Ca2Sn2TeSeO12 (C2)

This crystal was built from CaSnTeO6 (P312; itself a constructed crystal) by replacing 50% of the Te by Se in an ordered pattern.

Method
The geometry is from r2SCAN (VASP, 520 eV cutoff) under symmetry constraints. Single-point runs followed with G0W0@HSE06 (VASP).

Computing times, on virtual CPUs of a shared Intel Xeon server
Method | k-points | One run
r2SCAN (VASP) | 5×5×5 | 2.8 min on 8 CPUs
MS2 (VASP) | 5×5×5 | 4.9 min on 6 CPUs
TASK (VASP) | 5×5×5 | 24 min on 4 CPUs
HSE06 (VASP) | 3×3×3 | 11 min on 16 CPUs
G0W0@HSE06 (VASP) | 2×2×2 | 27 min on 16 CPUs
evGW0@r2SCAN (VASP) | 2×2×2 | 18 min on 16 CPUs
One run is the wall time to compute the 18-atom cell from scratch, at fixed geometry with those k-points, plus any analysis of its bands, orbitals and charges, which differs between methods.

The G0W0@HSE06 gap is rough, as its basis and k-mesh aren't fully converged. Spin-orbit coupling is left out of the properties listed below, though the crystal holds Te.

Structure
The crystal is monoclinic (C2). Its primitive cell in fractional coordinates:
a, b, c = 5.204, 7.231, 7.228 Å; α, β, γ = 92.18°, 68.93°, 111.12°
O 0.3881 0.3752 0.3324
O 0.3776 0.8658 0.8536
O 0.9591 0.5293 0.1809
O 0.9861 0.0394 0.6775
O 0.6476 0.6591 0.048
O 0.6436 0.1714 0.5473
O 0.9635 0.452 0.8409
O 0.9805 0.9527 0.3286
O 0.6546 0.1676 0.1248
O 0.6345 0.6464 0.6342
O 0.3893 0.3191 0.9707
O 0.3758 0.8225 0.4606
Ca 0.0021 0.9994 0.9996
Ca 0.9977 0.5004 0.5006
Sn 0.326 0.576 0.924
Sn 0.3406 0.0906 0.4094
Se 0.6679 0.4179 0.0821
Te 0.6652 0.9152 0.5848

Properties
Property | r2SCAN | G0W0@HSE06
Band gap (eV) | 3.05 | 5.37
Formation energy (eV/atom) | −1.859 | n/a
Volume per atom (Å³) | 13.08 | n/a
Harmonic-mean electron mass (m_e) | 0.479 | n/a

In r2SCAN the gap is indirect; the valence edge is mainly O p. The self-consistent evGW0@r2SCAN in the program VASP gives a band gap of 5.20 eV.

Stability
At 0 K, the machine-learned potential MACE-MPA-0 finds no imaginary vibration in a supercell of 36 atoms.